Relaxed surfaces of Co2Ga4O9 (P-3c1)

Miller indices refer to the conventional cell with roughly a = 4.9 Å, c = 13.3 Å. A slab's termination, or an adsorbate's site, needn't be the most stable one. Unless it was free, the lattice is the bulk crystal's, which may come from another functional.

A (0001) slab (4 Co, 8 Ga and 18 O atoms), relaxed in r2SCAN+U with the first 11 atoms held:
30
Lattice="4.9228 0 0 -2.4614 4.2633 0 0 0 26.6158" pbc="T T F"
Co 2.461 1.421 10.983
Co 0 2.842 11.246
O 1.746 0.109 12.184
O 3.956 1.457 12.184
O 1.683 2.697 12.184
Ga 0 0 12.98
Ga 2.461 1.421 13.636
O 3.442 0 14.427
O 0.74 1.283 14.427
O -1.721 2.981 14.427
Ga 0 2.842 15.219
Ga 2.461 1.421 7.726
O -0.702 1.343 7.792
O 1.65 2.984 7.792
O -0.948 4.2 7.792
Ga 0 2.842 8.648
Ga 0 0 9.079
O 0.785 1.538 10.038
O -1.522 2.815 10.038
O 0.737 4.174 10.038
Ga 0 0 15.839
O -0.788 1.532 16.685
O 1.529 2.815 16.685
O -0.741 4.18 16.685
Co 2.461 1.421 17.718
Co 0 2.842 17.849
O 3.13 0.038 18.83
O 0.929 1.533 18.83
O 3.325 2.692 18.83
Ga 0 0 18.884

A (11-22) slab (20 Co, 40 Ga and 90 O atoms), relaxed in r2SCAN+U:
150
Lattice="8.5266 0 0 0 14.1369 0 0 0 26.1079" pbc="T T F"
O 2.773 10.85 7.215
O 5.907 11.006 7.376
Ga 7.17 9.486 7.525
O 8.436 10.92 7.452
Ga 1.603 7.504 7.644
O 5.599 8.506 7.609
Ga 4.303 10.028 7.787
O 8.475 8.158 7.912
O 1.316 5.747 7.953
O 3.127 8.264 8.023
O 4.271 5.663 8.098
O 6.758 5.81 8.065
Co 1.502 11.309 8.406
Co 5.582 4.436 8.517
Ga 0.083 2.551 8.568
Co 2.817 4.625 8.564
Co 7.156 11.7 8.578
O 8.333 0.775 8.695
O 4.129 3.336 8.671
Ga 5.431 7.059 8.74
O 2.817 0.584 8.844
O 5.317 0.72 8.843
O 6.955 3.123 8.943
O 1.65 3.206 8.904
Ga 8.258 6.123 9.06
Ga 4.191 13.376 9.271
Ga 1.287 13.943 9.436
O 7.108 10.104 9.512
O 2.725 12.235 9.538
O 0.174 12.358 9.526
O 1.556 9.997 9.694
O 4.199 9.99 9.732
Ga 4 1.877 9.781
O 5.716 12.273 9.758
Ga 6.771 1.076 9.869
Ga 2.951 8.421 9.913
Ga 0.006 8.937 10.107
O 1.333 7.425 10.181
O 7.267 7.432 10.152
O 5.75 4.898 10.268
O 2.7 4.931 10.388
O 4.373 7.267 10.364
O 0.075 4.886 10.459
Co 5.702 10.614 10.723
Co 1.436 3.549 10.77
Co 7.062 3.684 10.804
Co 2.863 10.842 10.82
O 8.459 2.389 11.008
O 5.785 2.31 11.069
O 4.237 14.099 11.087
O 2.806 2.305 11.26
Ga 4.319 5.44 11.33
O 7.223 14.041 11.262
O 1.261 14.079 11.306
Ga 1.406 6.073 11.537
Ga 0.018 12.436 11.474
Ga 5.667 13.052 11.726
O 2.843 9.19 11.794
O 4.38 11.448 11.826
O 5.856 9.12 11.924
O 6.967 11.449 11.888
Ga 7.092 7.466 12.043
O 8.426 9.11 12.011
O 1.485 11.382 12.055
Ga 2.856 0.467 12.231
Ga 8.515 1.05 12.399
Ga 4.312 8.11 12.385
O 2.998 6.532 12.485
O 5.557 6.492 12.544
O 1.485 4.166 12.552
O 4.386 4.044 12.719
O 6.971 4.001 12.684
O 0.001 6.434 12.742
Co 5.66 2.622 12.985
Co 1.421 9.741 13.01
Co 2.866 2.943 13.123
Co 7.105 9.961 13.098
O 4.14 1.521 13.389
O 1.556 1.565 13.424
O 8.526 13.268 13.365
O 7.041 1.4 13.555
O 2.969 13.211 13.564
O 5.528 13.17 13.623
Ga 0.012 4.515 13.709
Ga 4.214 11.592 13.723
Ga 5.671 5.099 13.877
O 7.041 8.321 14.053
O 0.101 10.593 14.097
Ga 1.434 12.236 14.065
O 1.56 8.253 14.219
O 2.67 10.583 14.184
O 4.146 8.254 14.282
O 5.683 10.512 14.314
Ga 2.859 6.651 14.382
Ga 8.508 7.266 14.634
Ga 7.121 13.629 14.571
Ga 4.208 0.126 14.778
O 5.72 3.26 14.848
O 7.265 5.624 14.802
O 1.304 5.662 14.846
O 2.742 3.255 15.039
O 4.289 5.603 15.021
O 0.068 3.177 15.099
Co 1.465 1.881 15.304
Co 7.091 2.017 15.338
Co 5.663 8.861 15.288
Co 2.824 9.089 15.385
O 8.451 0.679 15.649
O 5.826 0.635 15.719
O 4.153 12.435 15.744
O 2.777 0.667 15.84
O 7.193 12.278 15.926
Ga 8.521 10.766 16.001
O 1.26 12.271 15.956
Ga 1.756 4.49 16.238
Ga 5.575 11.281 16.195
Ga 4.526 3.689 16.327
O 2.811 7.43 16.35
O 4.328 9.712 16.376
O 6.971 9.706 16.414
O 8.353 7.345 16.582
O 5.801 7.468 16.57
O 1.418 9.598 16.596
Ga 7.24 5.76 16.672
Ga 4.335 6.326 16.837
Ga 0.269 13.579 17.048
O 1.572 2.442 17.165
O 6.877 2.359 17.204
O 3.21 4.845 17.265
O 5.71 4.981 17.264
O 4.398 2.23 17.437
O 0.194 4.791 17.413
Ga 3.095 12.644 17.368
Co 5.71 0.941 17.544
Ga 8.443 3.015 17.54
Co 1.37 8.003 17.53
Co 2.944 1.13 17.591
Co 7.024 8.393 17.702
O 1.769 13.893 18.043
O 4.255 14.04 18.01
O 5.399 11.438 18.085
O 0.051 11.544 18.196
O 7.211 13.956 18.154
Ga 4.223 9.674 18.321
O 2.928 11.196 18.499
Ga 6.923 12.198 18.464
Ga 1.357 10.216 18.583
O 2.62 8.696 18.732
O 0.091 8.782 18.656
O 5.754 8.852 18.893

A (01-12) slab (12 Co, 24 Ga and 54 O atoms), relaxed in r2SCAN+U:
90
Lattice="4.9228 0 0 0 15.7582 0 0 0 23.435" pbc="T T F"
O 4.191 2.178 7.039
O 3.193 10.057 7.039
O 3.214 4.829 7.067
O 4.163 7.385 7.117
O 4.17 12.708 7.067
O 3.221 15.264 7.117
Ga 2.611 1.313 7.438
Ga 4.773 9.192 7.438
Ga 4.806 3.965 7.459
Co 2.549 6.504 7.536
Ga 2.578 11.844 7.459
Co 4.836 14.383 7.536
O 1.5 2.787 8.009
O 0.961 10.666 8.009
O 0.978 0.146 8.056
O 0.977 5.466 8.065
O 1.483 8.025 8.056
O 1.484 13.345 8.065
Ga 2.442 4.235 8.831
Co 0.012 7.019 8.787
Ga 0.02 12.114 8.831
Co 2.45 14.898 8.787
Ga 0.026 1.591 8.867
Ga 2.435 9.47 8.867
O 3.258 6.177 9.204
O 4.127 14.056 9.204
O 3.189 0.847 9.295
O 4.175 3.489 9.261
O 4.195 8.726 9.295
O 3.209 11.368 9.261
O 0.793 1.75 10.636
O 1.726 4.416 10.6
O 0.733 7.038 10.611
O 1.669 9.629 10.636
O 0.736 12.295 10.6
O 1.729 14.918 10.611
Ga 0.015 3.655 10.969
Ga 2.463 6.31 10.957
Ga 2.446 11.534 10.969
Ga 4.921 14.189 10.957
Co 2.46 0.882 11.063
Co 0.002 8.761 11.063
O 3.431 2.417 11.704
O 3.942 5.093 11.718
O 3.431 7.769 11.731
O 3.954 10.296 11.704
O 3.442 12.972 11.718
O 3.954 15.648 11.731
Co 0.002 1.425 12.372
Co 2.46 9.304 12.372
Ga 2.463 3.876 12.478
Ga 0.015 6.531 12.466
Ga 4.921 11.755 12.478
Ga 2.446 14.41 12.466
O 1.669 0.557 12.799
O 0.733 3.147 12.824
O 1.726 5.77 12.835
O 0.793 8.436 12.799
O 1.729 11.027 12.824
O 0.736 13.649 12.835
O 4.195 1.46 14.14
O 3.189 9.339 14.14
O 3.258 4.009 14.231
O 4.175 6.697 14.174
O 4.127 11.888 14.231
O 3.209 14.576 14.174
Ga 2.435 0.716 14.568
Co 0.012 3.167 14.648
Ga 2.442 5.951 14.604
Ga 0.026 8.595 14.568
Co 2.45 11.046 14.648
Ga 0.02 13.83 14.604
O 1.483 2.161 15.379
O 0.977 4.72 15.37
O 1.5 7.399 15.426
O 0.978 10.04 15.379
O 1.484 12.599 15.37
O 0.961 15.278 15.426
Co 2.549 3.682 15.899
Co 4.836 11.561 15.899
Ga 4.773 0.994 15.997
Ga 4.806 6.221 15.976
Ga 2.611 8.873 15.997
Ga 2.578 14.1 15.976
O 4.163 2.801 16.318
O 3.221 10.68 16.318
O 3.193 0.129 16.396
O 3.214 5.357 16.368
O 4.191 8.008 16.396
O 4.17 13.236 16.368

A (11-20) slab (20 Co, 40 Ga and 90 O atoms), relaxed in r2SCAN+U:
150
Lattice="8.5266 0 0 0 13.2521 0 0 0 25.8265" pbc="T T F"
O 0 3.313 6.957
O 5.811 7.725 7.058
O 2.715 12.153 7.058
O 2.655 7.74 7.242
O 5.871 12.138 7.242
O 3.015 3.242 7.285
O 5.512 3.384 7.285
O 0.129 7.691 7.349
O 8.398 12.187 7.349
Ga 1.371 2.724 7.947
Ga 7.156 3.902 7.947
Ga 4.326 8.267 7.935
Ga 4.201 11.611 7.935
Co 7.075 6.879 8.037
Ga 1.44 9.039 7.978
Ga 7.087 10.839 7.978
Co 1.452 12.999 8.037
Co 7.141 0.074 8.074
Ga 4.243 2.008 8.084
Ga 4.283 4.618 8.084
Co 1.385 6.552 8.074
O 3.002 9.936 8.6
O 5.525 9.942 8.6
O 2.72 1.037 8.716
O 0.134 1.064 8.683
O 5.807 5.589 8.716
O 8.392 5.562 8.683
O 5.7 1.094 8.935
O 2.827 5.532 8.935
O 0 9.939 8.87
O 1.461 7.672 9.54
O 7.066 12.206 9.54
O 4.263 3.313 9.603
O 1.28 3.321 9.749
O 7.247 3.305 9.749
O 6.953 7.679 9.699
O 1.573 12.199 9.699
O 4.372 7.686 9.76
O 4.154 12.192 9.76
Ga 5.66 9.181 10.343
Ga 2.867 10.697 10.343
Ga 0.025 1.858 10.425
Ga 8.502 4.768 10.425
Co 2.851 0.142 10.458
Ga 5.709 2.52 10.521
Ga 2.817 4.106 10.521
Co 5.675 6.485 10.458
Co 2.851 6.737 10.464
Ga 8.508 8.502 10.452
Ga 0.019 11.377 10.452
Co 5.676 13.141 10.464
O 1.289 9.931 11.131
O 7.238 9.947 11.131
O 4.372 1.073 11.197
O 6.965 1.08 11.233
O 1.562 5.546 11.233
O 4.154 5.553 11.197
O 1.463 1.079 11.428
O 7.064 5.547 11.428
O 4.263 9.939 11.372
O 5.734 7.693 11.94
O 2.793 12.185 11.94
O 0 3.313 11.968
O 2.693 7.688 12.122
O 5.833 12.19 12.122
O 2.98 3.311 12.233
O 5.546 3.315 12.233
O 0.106 7.697 12.187
O 8.421 12.181 12.187
Co 7.104 0.133 12.915
Ga 1.412 2.521 12.94
Ga 7.115 4.105 12.94
Co 1.422 6.493 12.915
Co 7.104 6.759 12.912
Ga 4.27 8.488 12.871
Ga 1.412 9.147 12.887
Ga 7.115 10.731 12.887
Ga 4.256 11.39 12.871
Co 1.422 13.119 12.912
Ga 4.27 1.862 12.956
Ga 4.256 4.764 12.956
O 0.106 1.071 13.64
O 8.421 5.555 13.64
O 2.98 9.937 13.593
O 5.546 9.941 13.593
O 2.693 1.062 13.704
O 5.833 5.564 13.704
O 5.734 1.067 13.887
O 2.793 5.559 13.887
O 0 9.939 13.858
O 1.463 7.705 14.399
O 7.064 12.173 14.399
O 4.263 3.313 14.454
O 4.372 7.699 14.63
O 6.965 7.707 14.594
O 1.562 12.172 14.594
O 4.154 12.179 14.63
O 1.289 3.305 14.696
O 7.238 3.321 14.696
Ga 5.709 9.146 15.306
Ga 2.817 10.733 15.306
Co 2.851 0.111 15.362
Ga 8.508 1.876 15.374
Ga 0.019 4.751 15.374
Co 5.676 6.515 15.362
Co 2.851 6.768 15.369
Ga 0.025 8.484 15.401
Ga 8.502 11.394 15.401
Co 5.675 13.111 15.369
Ga 5.66 2.555 15.483
Ga 2.867 4.071 15.483
O 4.372 1.06 16.066
O 6.953 1.053 16.128
O 1.573 5.573 16.128
O 4.154 5.566 16.066
O 1.28 9.947 16.077
O 7.247 9.931 16.077
O 4.263 9.939 16.224
O 1.461 1.046 16.286
O 7.066 5.58 16.286
O 5.7 7.721 16.891
O 2.827 12.158 16.891
O 0 3.313 16.956
O 0.134 7.691 17.143
O 2.72 7.663 17.111
O 5.807 12.215 17.111
O 8.392 12.188 17.143
O 3.002 3.31 17.226
O 5.525 3.316 17.226
Ga 4.243 8.634 17.742
Ga 4.283 11.244 17.742
Co 7.075 0.253 17.789
Ga 1.44 2.413 17.849
Ga 7.087 4.213 17.849
Co 1.452 6.373 17.789
Co 7.141 6.701 17.753
Co 1.385 13.178 17.753
Ga 4.326 1.641 17.891
Ga 4.201 4.985 17.891
Ga 1.371 9.35 17.879
Ga 7.156 10.528 17.879
O 0.129 1.065 18.477
O 8.398 5.561 18.477
O 3.015 9.868 18.542
O 5.512 10.01 18.542
O 2.655 1.114 18.584
O 5.871 5.512 18.584
O 5.811 1.099 18.769
O 2.715 5.527 18.769
O 0 9.939 18.869

A (11-21) slab (20 Co, 40 Ga and 90 O atoms), relaxed in r2SCAN+U with the first 56 atoms held:
150
Lattice="8.5266 0 0 4.2633 13.4787 0 0 0 26.8119" pbc="T T F"
O 2.697 6.36 11.216
Ga 7.105 2.687 11.326
O 8.635 6.349 11.278
Ga 4.263 3.332 11.446
O 6.96 13.04 11.537
O 4.372 13.051 11.475
O 9.984 13.005 11.723
Co 9.948 5.037 11.762
Co 7.105 5.296 11.81
O 11.332 10.806 11.85
O 5.83 10.771 12.035
Ga 4.263 7 12.127
O 8.418 10.76 12.097
Ga 9.948 7.645 12.247
O 8.418 3.984 12.295
O 5.83 3.972 12.356
O 2.806 3.938 12.542
Ga 7.105 9.202 12.536
O 4.263 1.638 12.637
Ga 4.263 9.847 12.656
O 1.283 1.595 12.873
O 7.244 1.595 12.873
Co 9.948 11.551 12.972
Co 7.105 11.81 13.02
O 2.981 8.288 13.119
O 5.546 8.288 13.119
Ga 8.527 0.036 13.337
O 8.527 8.244 13.355
Ga 5.684 0.681 13.457
O 9.984 5.945 13.451
O 6.96 5.911 13.636
Ga 2.842 2.237 13.746
O 4.372 5.899 13.698
Ga 8.527 2.883 13.866
O 8.635 12.602 13.895
O 11.224 12.59 13.957
O 5.721 12.556 14.143
Co 5.684 4.587 14.182
Co 2.842 4.846 14.23
O 7.069 10.356 14.27
Ga 8.527 6.551 14.547
O 4.154 10.31 14.517
O 10.093 10.322 14.455
O 4.154 3.534 14.715
Ga 5.684 7.196 14.667
O 1.566 3.523 14.776
O 7.069 3.488 14.962
Ga 2.842 8.752 14.956
O 8.527 1.189 15.057
Ga 8.527 9.397 15.076
O 2.981 1.145 15.293
O 5.546 1.145 15.293
Co 5.684 11.102 15.392
Co 11.369 11.361 15.44
O 7.244 7.839 15.539
O 9.809 7.839 15.539
O 11.312 11.617 7.07
O 5.916 11.781 7.204
O 8.451 11.704 7.306
Ga 7.155 10.327 7.649
O 4.269 2.592 7.726
Ga 4.306 10.903 7.791
O 7.272 2.386 8.028
O 1.247 2.578 8.044
Ga 10.132 8.443 8.013
O 5.602 9.375 7.97
Co 10.044 12.312 8.153
Co 7.187 12.698 8.246
O 8.465 9.078 8.28
O 3.12 9.233 8.327
Ga 8.517 1.037 8.587
Ga 5.616 1.775 8.59
O 9.873 6.776 8.657
Ga 2.888 2.909 8.816
O 6.769 6.806 8.83
O 4.286 6.689 8.897
O 4.466 0.071 9.013
Ga 8.531 3.617 9.068
O 11.29 13.443 9.067
O 1.467 0.026 9.286
Ga 5.486 8.17 9.379
Co 5.591 5.525 9.465
Co 2.792 5.782 9.474
O 7.115 11.308 9.475
Ga 8.294 7.348 9.711
O 4.186 11.224 9.707
O 10.074 11.233 9.653
O 1.517 4.437 9.91
O 4.067 4.429 9.871
O 7.082 4.377 10.077
Ga 11.439 9.702 10.156
O 8.542 2.062 10.302
Ga 8.52 10.245 10.27
O 2.996 2.017 10.471
O 5.549 2.069 10.469
O 7.231 8.781 10.624
Co 5.691 12.015 10.559
Co 11.387 12.271 10.597
O 9.835 8.763 10.651
Ga 4.292 0.478 10.879
O 4.32 8.667 10.872
Ga 1.456 1.107 11.065
O 5.713 6.326 11.102
O 4.289 7.844 15.713
Ga 8.52 13.096 15.74
Ga 1.401 0.24 15.905
O 5.695 5.52 15.92
O 8.579 5.448 16.146
O 2.7 5.464 16.088
Ga 7.124 1.743 16.219
Ga 4.24 2.434 16.268
O 6.984 12.124 16.328
O 4.368 12.151 16.28
O 9.992 12.111 16.509
Co 1.402 4.168 16.571
Co 7.052 4.366 16.61
O 11.366 9.91 16.72
O 5.833 9.951 16.941
O 8.414 9.85 16.981
O 8.383 3.09 17.116
Ga 10.228 6.857 17.102
O 5.777 3.058 17.17
O 2.735 3.008 17.303
Ga 7.22 8.297 17.347
Ga 4.5 6.134 17.361
Ga 4.34 8.838 17.37
O 4.245 0.698 17.526
O 1.252 0.59 17.749
O 7.253 0.713 17.831
Co 9.951 10.752 17.758
Co 7.1 11.088 17.853
O 3.169 7.45 18.007
O 5.68 7.599 18.046
O 8.66 7.395 18.212
Ga 4.371 12.412 18.166
O 9.993 5.055 18.31
Ga 9.968 13.186 18.28
O 6.761 4.966 18.411
Ga 2.759 1.362 18.575
O 4.243 4.851 18.654
Ga 8.328 5.676 18.654
O 8.685 11.732 18.687
Ga 8.35 2.182 18.812
O 11.213 11.779 18.762
Co 5.586 3.56 18.957
Co 2.792 3.795 18.967
O 5.853 11.728 18.976
O 4.048 2.547 19.48
O 1.509 2.454 19.556
O 6.905 2.613 19.782

A (11-23) slab (20 Co, 40 Ga and 90 O atoms), relaxed in r2SCAN+U:
150
Lattice="8.5266 0 0 4.2633 15.1705 0 0 0 24.6426" pbc="T T F"
Co 2.96 0.02 7.379
Ga 5.89 10.063 7.627
O 4.132 3.136 7.712
O 5.68 8.28 7.7
O 7.072 13.482 7.724
O 1.087 3.142 7.826
O 2.582 8.244 7.833
O 10.142 13.397 7.811
O 7.087 3.108 7.853
Ga 4.433 4.895 7.893
O 8.608 8.155 7.877
O 9.892 10.91 7.86
Ga 11.438 11.954 7.914
O 4.214 10.578 7.972
O 4.153 13.404 7.961
O 6.988 0.575 8.115
Ga 8.441 1.68 8.055
O 8.438 5.766 8.064
Co 9.906 6.852 8.074
O 7.347 10.882 8.132
O 1.426 0.384 8.196
O 4.339 0.541 8.242
Ga 5.662 2.002 8.25
Co 7.145 7.07 8.156
Ga 8.635 12.381 8.208
O 2.757 5.463 8.306
O 5.937 5.646 8.29
Ga 4.082 8.478 8.839
Ga 9.834 9.35 8.823
Ga 2.532 3.357 8.903
Ga 8.286 4.178 8.962
Co 5.643 13.817 9.04
Co 11.358 14.131 9.1
O 10.033 7.095 9.874
O 11.366 12.337 9.915
O 8.544 2.112 9.961
O 6.991 7.104 10.004
O 2.926 1.992 10.126
O 4.373 7.051 10.063
O 3 9.58 10.136
O 5.588 9.604 10.149
Ga 7.2 10.64 10.057
O 5.806 12.224 10.058
O 8.435 12.243 10.114
Ga 4.262 0.395 10.163
O 5.52 2.028 10.157
O 4.218 4.496 10.227
Co 5.724 5.685 10.178
Co 2.825 5.806 10.222
O 1.539 4.418 10.279
O 8.622 9.435 10.343
O 6.927 14.532 10.337
O 4.37 14.572 10.255
Ga 4.253 11.138 10.355
Ga 1.39 0.947 10.481
O 7.085 4.38 10.491
O 10 14.449 10.498
Ga 8.593 7.466 11.019
Ga 7.115 2.422 11.14
Co 9.961 12.692 11.191
Ga 5.674 8.058 11.292
Co 7.094 12.908 11.325
Ga 4.257 2.976 11.411
O 5.752 6.029 12.04
Ga 2.821 9.366 12.025
O 7.104 11.123 12.026
O 4.258 0.944 12.104
O 2.713 5.851 12.132
Co 1.397 4.445 12.222
O 8.651 5.889 12.181
O 4.163 10.971 12.246
O 10.113 11.019 12.154
Ga 4.211 14.382 12.162
O 1.267 0.783 12.349
O 7.239 0.854 12.267
O 7.259 8.397 12.293
Co 7.129 4.735 12.421
O 9.814 8.326 12.376
O 8.627 13.379 12.397
O 5.814 3.329 12.51
O 8.403 3.291 12.462
O 4.269 8.236 12.539
Ga 8.579 9.969 12.481
O 11.203 13.332 12.488
O 2.775 3.151 12.603
O 5.686 13.228 12.616
Ga 9.969 14.985 12.617
Ga 4.27 6.204 13.231
Co 5.696 11.442 13.318
Ga 2.853 1.122 13.351
Ga 9.938 6.758 13.502
Co 11.355 11.658 13.452
Ga 8.46 1.714 13.624
O 2.79 9.901 14.145
O 1.441 4.8 14.151
Ga 7.136 8.233 14.162
O 5.863 9.818 14.306
Ga 8.537 13.212 14.288
O 12.695 14.916 14.3
Co 5.702 3.374 14.421
O 4.308 4.684 14.415
O 6.988 4.763 14.363
O 8.419 9.779 14.388
Co 2.802 3.495 14.464
O 3.007 7.152 14.486
O 5.601 7.188 14.516
Ga 4.264 8.785 14.479
O 4.355 12.107 14.529
O 7.202 14.746 14.493
O 9.79 14.77 14.506
O 1.536 2.076 14.638
O 4.153 2.129 14.579
O 6.984 12.126 14.585
Ga 5.59 13.71 14.586
O 8.509 7.068 14.682
O 9.951 12.013 14.728
O 7.02 2.085 14.768
Co 9.959 10.22 15.543
Co 7.146 10.533 15.603
Ga 8.767 5.002 15.68
Ga 5.995 5.823 15.74
Ga 4.444 0.702 15.803
Ga 11.483 15 15.82
O 5.77 3.717 16.336
O 2.589 3.534 16.353
Ga 2.865 7.178 16.393
O 4.187 8.639 16.401
O 7.1 8.796 16.447
Ga 4.155 11.97 16.435
Co 1.381 2.11 16.487
O 10.066 8.605 16.528
O 5.443 13.469 16.51
Co 7.147 2.328 16.569
O 8.615 3.414 16.579
Ga 8.612 7.5 16.587
Ga 4.094 4.285 16.75
O 8.637 10.947 16.682
Ga 9.879 12.396 16.729
O 8.576 13.773 16.67
O 5.945 0.936 16.81
O 8.445 1.025 16.765
O 7.439 6.038 16.817
O 9.966 6.072 16.79
O 11.175 10.953 16.832
O 11.425 13.441 16.782
O 2.846 0.9 16.943
O 4.395 6.045 16.931
O 5.718 10.868 16.919
Ga 6.9 14.288 17.016
Co 5.567 9.161 17.264

A (10-12) slab (12 Co, 24 Ga and 54 O atoms), relaxed in r2SCAN+U:
90
Lattice="4.9228 0 0 0 15.7582 0 0 0 24.9827" pbc="T T F"
O 3.774 0.556 6.993
O 3.962 10.603 6.957
O 3.153 3.209 7.101
Co 4.647 3.733 7.746
Ga 2.489 1.598 7.798
Co 2.669 11.557 7.777
Ga 0.015 9.594 8.037
O 0.7 7.819 8.081
O 1.151 5.012 8.176
O 1.577 15.661 8.156
O 1.356 12.808 8.28
Ga 4.768 0.333 8.443
O 0.711 2.336 8.424
O 1.797 10.111 8.452
Ga 2.335 8.206 8.9
Ga 0.059 6.236 9.031
Ga 2.327 14.276 9.03
O 3.194 6.634 9.263
O 4.086 4.165 9.432
O 3.393 11.873 9.394
O 4.136 14.465 9.369
O 3.398 1.506 9.588
Ga 2.291 4.64 9.605
O 3.943 9.31 9.606
Ga 0.128 12.742 9.806
Co 4.875 2.528 10.177
Co 2.533 10.423 10.222
O 0.772 0.898 10.635
O 0.985 6.095 10.686
O 1.708 8.718 10.668
O 1.46 13.958 10.704
O 1.638 3.319 10.796
O 0.839 11.168 10.786
Co 2.436 1.599 11.227
Co 0.029 9.474 11.26
Ga 0.016 15.177 11.489
Ga 2.449 7.153 11.555
O 4.164 13.25 11.739
O 3.935 2.646 11.847
O 3.207 5.397 11.782
O 3.486 10.521 11.83
O 4.187 7.874 11.99
O 3.182 15.738 11.969
Ga 4.92 5.875 12.336
Ga 2.461 13.84 12.368
Ga 2.461 3.836 12.615
Ga 0.002 11.801 12.647
O 1.741 1.937 13.013
O 0.736 9.801 12.993
O 0.988 15.03 13.135
O 0.758 4.425 13.243
O 1.437 7.155 13.153
O 1.716 12.278 13.2
Ga 2.474 10.522 13.427
Ga 4.907 2.498 13.493
Co 4.893 8.201 13.723
Co 2.486 0.318 13.756
O 4.084 6.507 14.197
O 3.285 14.356 14.187
O 4.151 1.02 14.347
O 3.462 3.718 14.279
O 3.215 8.958 14.315
O 3.938 11.58 14.297
Co 2.39 7.253 14.761
Co 0.048 15.147 14.806
Ga 4.795 4.934 15.176
O 1.525 0.411 15.394
O 0.98 8.365 15.377
Ga 2.632 13.036 15.377
O 0.787 3.21 15.614
O 1.53 5.803 15.588
O 0.836 13.51 15.551
O 1.728 11.042 15.72
Ga 2.596 3.399 15.953
Ga 4.864 11.439 15.952
Ga 2.587 9.469 16.082
Ga 0.154 1.584 16.54
O 3.125 7.564 16.531
O 4.211 15.34 16.559
O 3.567 4.867 16.703
O 3.346 2.015 16.826
O 3.771 12.663 16.807
Ga 4.907 8.081 16.945
O 4.223 9.856 16.902
Ga 2.434 0.319 17.185
Co 2.254 6.118 17.206
Co 0.276 13.942 17.237
O 1.77 14.466 17.882
O 1.148 1.361 17.99
O 0.961 7.073 18.025

A (10-11) slab (12 Co, 24 Ga and 54 O atoms), relaxed in r2SCAN+U:
90
Lattice="4.9228 0 0 2.4614 13.921 0 0 0 25.7827" pbc="T T F"
O 6.156 9.332 6.759
O 3.352 4.555 7.039
O 3.189 13.716 7.142
Ga 2.738 9.867 7.546
Ga 2.307 0.47 7.649
Co 4.837 5.262 7.622
O 3.559 1.876 7.703
O 1.333 6.536 7.755
O 3.959 11.246 7.825
Ga 5.376 8.184 7.929
Ga 2.562 3.45 8.239
O 3.56 8.342 8.225
Co 2.592 12.43 8.293
O 0.739 3.871 8.548
O 5.751 13.173 8.682
O 6.703 10.822 9.085
O 1.569 1.43 9.17
Ga 4.747 2.027 9.233
O 4.205 5.931 9.164
Ga 2.526 6.767 9.223
Co 4.974 11.62 9.472
O 6.091 8.287 9.734
O 3.473 3.462 9.914
O 3.467 12.73 9.889
Co 4.951 4.612 10.257
Ga 2.404 0.244 10.409
Ga 2.479 9.609 10.395
O 1.725 5.531 10.593
O 4.257 10.221 10.598
O 4.144 0.919 10.692
O 3.269 7.788 10.949
O 0.823 3.151 11.13
O 5.642 12.353 11.115
Ga 4.99 8.427 11.3
Co 2.474 3.988 11.509
Ga 2.43 13.091 11.53
O 3.995 5.137 11.815
O 1.433 0.516 11.989
O 6.423 9.847 11.956
Ga 2.504 6.526 12.181
Co 4.919 10.983 12.246
Ga 4.909 1.954 12.317
O 5.718 7.265 12.599
O 3.151 2.622 12.685
O 3.255 11.836 12.697
O 1.772 4.771 13.097
O 4.129 9.478 13.085
O 4.127 0.128 13.184
Ga 4.937 5.439 13.466
Co 2.466 10.331 13.537
Ga 2.418 0.867 13.601
O 3.49 6.877 13.794
O 5.884 11.467 13.826
O 0.928 2.256 13.968
Co 2.449 3.405 14.273
Ga 4.954 8.223 14.253
Ga 2.394 12.886 14.482
O 4.1 4.241 14.652
O 1.743 8.961 14.668
O 4.116 13.526 14.834
O 5.702 6.473 15.091
O 3.198 1.861 15.19
O 3.127 11.092 15.185
Ga 2.519 7.149 15.373
Ga 4.905 11.705 15.387
Co 4.895 2.78 15.525
O 1.45 3.93 15.869
O 3.917 8.584 15.894
O 6.216 13.026 16.048
Co 2.41 9.694 16.311
Ga 5.098 5.365 16.55
Ga 2.397 0.626 16.56
O 0.718 1.462 16.619
O 3.354 5.963 16.613
O 5.604 10.492 16.698
O 1.633 8.141 17.101
O 4.184 3.521 17.235
Ga 2.361 3.943 17.544
Co 4.792 8.884 17.49
O 3.824 12.972 17.558
Ga 6.931 13.13 17.854
O 3.59 0.857 18.028
O 3.425 10.068 17.958
O 1.363 5.516 18.08
Ga 2.615 6.923 18.133
Co 5.009 2.131 18.16
Ga 4.646 11.447 18.237
O 4.195 7.598 18.641
O 1.571 2.838 18.743
O 6.151 11.982 19.024
